Relaxed crystal structures

Ni3HgSnS2 (R-3m), relaxed in r2SCAN:
{"group": "R-3m", "cell": {"a": 5.435, "c": 13.336}, "sites": [["Ni", "9d", 0.5, 0, 0.5], ["Hg", "3a", 0, 0, 0], ["Sn", "3b", 0, 0, 0.5], ["S", "6c", 0, 0, 0.2771]]}

Ti4SnC2S (P-6m2), relaxed in r2SCAN:
{"group": "P-6m2", "cell": {"a": 3.182, "c": 12.476}, "sites": [["Ti", "2h", "1/3", "2/3", 0.186], ["Ti", "2i", "2/3", "1/3", 0.3645], ["Sn", "1e", "2/3", "1/3", 0], ["S", "1d", "1/3", "2/3", 0.5], ["C", "2g", 0, 0, 0.2732]]}

Ti5SnC3S (R3m), relaxed in r2SCAN:
{"group": "R3m", "cell": {"a": 3.164, "c": 44.842}, "sites": [["Sn", "3a", 0, 0, 0], ["Ti", "3a", 0, 0, 0.7187], ["C", "3a", 0, 0, 0.4096], ["Ti", "3a", 0, 0, 0.1019], ["S", "3a", 0, 0, 0.8061], ["Ti", "3a", 0, 0, 0.178], ["C", "3a", 0, 0, 0.5351], ["Ti", "3a", 0, 0, 0.8962], ["C", "3a", 0, 0, 0.2583], ["Ti", "3a", 0, 0, 0.6146]]}

Hf5SnC3S (R3m), relaxed in r2SCAN:
{"group": "R3m", "cell": {"a": 3.349, "c": 47.546}, "sites": [["Sn", "3a", 0, 0, 0], ["Hf", "3a", 0, 0, 0.7169], ["C", "3a", 0, 0, 0.4089], ["Hf", "3a", 0, 0, 0.1009], ["S", "3a", 0, 0, 0.8058], ["Hf", "3a", 0, 0, 0.1777], ["C", "3a", 0, 0, 0.535], ["Hf", "3a", 0, 0, 0.8969], ["C", "3a", 0, 0, 0.2594], ["Hf", "3a", 0, 0, 0.6166]]}

Hf4SnB4S (P-6m2), relaxed in PBE:
{"group": "P-6m2", "cell": {"a": 3.231, "c": 15.203}, "sites": [["Hf", "2h", "1/3", "2/3", 0.1602], ["Hf", "2h", "1/3", "2/3", 0.3793], ["Sn", "1e", "2/3", "1/3", 0], ["S", "1b", 0, 0, 0.5], ["B", "2g", 0, 0, 0.2685], ["B", "2i", "2/3", "1/3", 0.2692]]}

Hf4SnB4S (P-6m2), relaxed in r2SCAN:
{"group": "P-6m2", "cell": {"a": 3.224, "c": 15.115}, "sites": [["Hf", "2h", "1/3", "2/3", 0.1598], ["Hf", "2h", "1/3", "2/3", 0.3791], ["Sn", "1e", "2/3", "1/3", 0], ["S", "1b", 0, 0, 0.5], ["B", "2g", 0, 0, 0.2683], ["B", "2i", "2/3", "1/3", 0.269]]}

Ti4SnB4S (P-6m2), relaxed in PBE:
{"group": "P-6m2", "cell": {"a": 3.109, "c": 14.245}, "sites": [["Ti", "2h", "1/3", "2/3", 0.1639], ["Ti", "2h", "1/3", "2/3", 0.3806], ["Sn", "1e", "2/3", "1/3", 0], ["S", "1b", 0, 0, 0.5], ["B", "2g", 0, 0, 0.2695], ["B", "2i", "2/3", "1/3", 0.2714]]}

Ti4SnB4S (P-6m2), relaxed in r2SCAN:
{"group": "P-6m2", "cell": {"a": 3.104, "c": 14.184}, "sites": [["Ti", "2h", "1/3", "2/3", 0.1633], ["Ti", "2h", "1/3", "2/3", 0.3804], ["Sn", "1e", "2/3", "1/3", 0], ["S", "1b", 0, 0, 0.5], ["B", "2g", 0, 0, 0.2691], ["B", "2i", "2/3", "1/3", 0.2712]]}

Nb4SnB4S (P-6m2), relaxed in PBE:
{"group": "P-6m2", "cell": {"a": 3.208, "c": 14.329}, "sites": [["Nb", "2h", "1/3", "2/3", 0.1627], ["Nb", "2h", "1/3", "2/3", 0.3766], ["Sn", "1e", "2/3", "1/3", 0], ["S", "1b", 0, 0, 0.5], ["B", "2g", 0, 0, 0.2684], ["B", "2i", "2/3", "1/3", 0.2663]]}

Ti4SnB4S (R3m), relaxed in r2SCAN:
{"group": "R3m", "cell": {"a": 3.119, "c": 42.497}, "sites": [["Sn", "3a", 0, 0, 0.3333], ["Ti", "3a", 0, 0, 0.0545], ["B", "3a", 0, 0, 0.7565], ["B", "3a", 0, 0, 0.4228], ["Ti", "3a", 0, 0, 0.1258], ["S", "3a", 0, 0, 0.4999], ["Ti", "3a", 0, 0, 0.8742], ["B", "3a", 0, 0, 0.2432], ["B", "3a", 0, 0, 0.5774], ["Ti", "3a", 0, 0, 0.9454]]}
